Relaxed structures: CaMg2Co9

In CaMg2Co9, one Mg atom in 6 was replaced by Zn or Ag. All runs used one cell of 36 atoms, in which the atoms and the lattice relaxed.

CaMg2Co9 (C2/m), spin-polarized, relaxed in PBEsol:
{"group": "C2/m", "cell": {"a": 8.357, "b": 4.825, "c": 8.222, "beta": 109.81}, "sites": [["Ca", "2a", 0, 0, 0], ["Co", "2d", 0, 0.5, 0.5], ["Co", "4i", 0.0883, 0.5, 0.2539], ["Co", "4i", 0.1637, 0.5, 0.9913], ["Co", "8j", 0.1672, 0.2445, 0.7461], ["Mg", "4i", 0.1431, 0, 0.4292]]}

CaMg2Co9 (C2/m), spin-polarized, relaxed in r2SCAN:
{"group": "C2/m", "cell": {"a": 8.54, "b": 4.93, "c": 8.233, "beta": 110.16}, "sites": [["Ca", "2a", 0, 0, 0], ["Co", "2d", 0, 0.5, 0.5], ["Co", "4i", 0.0857, 0.5, 0.2523], ["Co", "4i", 0.1658, 0.5, 0.9973], ["Co", "8j", 0.1666, 0.2476, 0.7476], ["Mg", "4i", 0.1448, 0, 0.4343]]}

Zn substituting for Mg in CaMg2Co9 (C2/m), 1 in 6, spin-polarized, relaxed in PBEsol:
36
Lattice="0 -2.7793 7.7172 7.2192 -4.1686 0.0001 7.2192 4.1686 -0.0001" pbc="T T T"
Ca 7.219 -4.17 0.026
Ca 4.812 0.001 0.004
Ca 9.627 0.001 0.004
Co 2.402 -1.387 0.069
Co 7.219 -1.395 0.065
Co 12.036 -1.387 0.069
Co 3.634 -2.099 1.956
Co 6.003 -2.125 1.971
Co 8.435 -2.125 1.971
Co 10.804 -2.099 1.956
Co 2.378 0.033 1.972
Co 7.219 0.027 1.955
Co 12.061 0.033 1.972
Co 6.059 2.092 1.972
Co 8.379 2.092 1.972
Zn 7.219 -4.169 3.325
Mg 4.813 0 3.305
Mg 9.625 0 3.305
Co 2.391 -1.38 3.857
Co 7.219 -1.409 3.859
Co 12.048 -1.38 3.857
Mg 4.828 -2.788 4.397
Mg 9.61 -2.788 4.397
Mg 7.219 1.407 4.4
Co 6.048 -4.845 5.74
Co 8.391 -4.845 5.74
Co 7.219 -2.816 5.74
Co 2.409 -2.81 5.756
Co 12.03 -2.81 5.756
Co 3.638 -0.681 5.756
Co 5.99 -0.677 5.756
Co 8.448 -0.677 5.756
Co 10.801 -0.681 5.756
Co 2.396 -1.387 7.647
Co 7.219 -1.395 7.647
Co 12.042 -1.387 7.647

Zn substituting for Mg in CaMg2Co9 (C2/m), 1 in 6, spin-polarized, relaxed in r2SCAN:
36
Lattice="0 -2.834 7.7183 7.371 -4.2571 -0.0022 7.371 4.2571 0.0022" pbc="T T T"
Ca 7.371 -4.256 0.041
Co 2.455 -1.414 0.022
Co 7.371 -1.416 0.024
Co 12.287 -1.414 0.022
Co 3.687 -2.129 1.948
Co 11.055 -2.129 1.948
Co 6.137 -2.163 1.957
Co 8.605 -2.163 1.957
Co 2.429 0.023 1.956
Co 7.371 0 1.952
Co 12.313 0.023 1.956
Co 6.175 2.138 1.96
Co 8.567 2.138 1.96
Mg 4.916 0.002 3.344
Mg 9.826 0.002 3.344
Zn 7.371 -4.259 3.373
Co 2.446 -1.408 3.859
Co 7.371 -1.437 3.862
Co 12.296 -1.408 3.859
Mg 4.935 -2.85 4.356
Mg 9.807 -2.85 4.356
Mg 7.371 1.445 4.369
Co 6.161 -4.955 5.754
Co 8.581 -4.955 5.754
Co 7.371 -2.868 5.751
Co 2.46 -2.847 5.769
Co 12.282 -2.847 5.769
Co 3.706 -0.702 5.762
Co 6.135 -0.699 5.769
Co 8.607 -0.699 5.769
Co 11.036 -0.702 5.762
Co 4.914 -5.658 7.689
Co 9.828 -5.658 7.689
Ca 4.915 -2.834 7.713
Ca 9.827 -2.834 7.713
Co 7.371 -1.417 7.692

Ag substituting for Mg in CaMg2Co9 (C2/m), 1 in 6, spin-polarized, relaxed in PBEsol:
36
Lattice="0 -2.784 7.735 7.234 -4.1764 -0.0002 7.234 4.1764 0.0002" pbc="T T T"
Ca 7.234 -4.174 0.03
Co 2.414 -1.392 0.066
Co 7.234 -1.389 0.078
Co 12.054 -1.392 0.066
Co 3.651 -2.107 1.965
Co 6.008 -2.107 1.963
Co 8.46 -2.107 1.963
Co 10.817 -2.107 1.965
Co 2.405 0.025 1.961
Co 7.234 0.041 1.968
Co 12.063 0.025 1.961
Co 6.053 2.081 1.962
Co 8.415 2.081 1.962
Ag 7.234 -4.178 3.337
Mg 4.823 0.001 3.313
Mg 9.645 0.001 3.313
Co 2.425 -1.399 3.871
Co 7.234 -1.377 3.87
Co 12.043 -1.399 3.871
Mg 4.854 -2.802 4.401
Mg 9.614 -2.802 4.401
Mg 7.234 1.428 4.407
Co 6.052 -4.86 5.786
Co 8.416 -4.86 5.786
Co 2.416 -2.816 5.767
Co 7.234 -2.813 5.782
Co 12.052 -2.816 5.767
Co 3.649 -0.684 5.762
Co 6.004 -0.674 5.767
Co 8.464 -0.674 5.767
Co 10.819 -0.684 5.762
Ca 4.825 -2.785 7.73
Ca 9.643 -2.785 7.73
Co 2.417 -1.396 7.665
Co 7.234 -1.387 7.665
Co 12.051 -1.396 7.665

Ag substituting for Mg in CaMg2Co9 (C2/m), 1 in 6, spin-polarized, relaxed in r2SCAN:
36
Lattice="0 -2.8434 7.7348 7.3982 -4.2631 0.0007 7.3982 4.2631 -0.0007" pbc="T T T"
Ca 7.398 -4.261 0.05
Co 2.481 -1.405 0.023
Co 7.398 -1.419 0.023
Co 12.315 -1.405 0.023
Co 6.152 -2.155 1.947
Co 8.644 -2.155 1.947
Co 3.704 -2.134 1.961
Co 11.093 -2.134 1.961
Co 2.459 0.02 1.951
Co 7.398 0.002 1.973
Co 12.338 0.02 1.951
Co 6.188 2.129 1.954
Co 8.608 2.129 1.954
Mg 4.939 0.002 3.35
Mg 9.857 0.002 3.35
Ag 7.398 -4.275 3.361
Co 2.496 -1.422 3.873
Co 7.398 -1.42 3.876
Co 12.3 -1.422 3.873
Mg 4.964 -2.86 4.359
Mg 9.832 -2.86 4.359
Mg 7.398 1.461 4.382
Co 6.158 -4.974 5.79
Co 8.638 -4.974 5.79
Co 7.398 -2.904 5.777
Co 2.477 -2.846 5.782
Co 12.319 -2.846 5.782
Co 3.749 -0.693 5.767
Co 6.169 -0.704 5.786
Co 8.627 -0.704 5.786
Co 11.047 -0.693 5.767
Ca 4.951 -2.842 7.725
Ca 9.845 -2.842 7.725
Co 2.487 -1.432 7.705
Co 7.398 -1.415 7.709
Co 12.31 -1.432 7.705
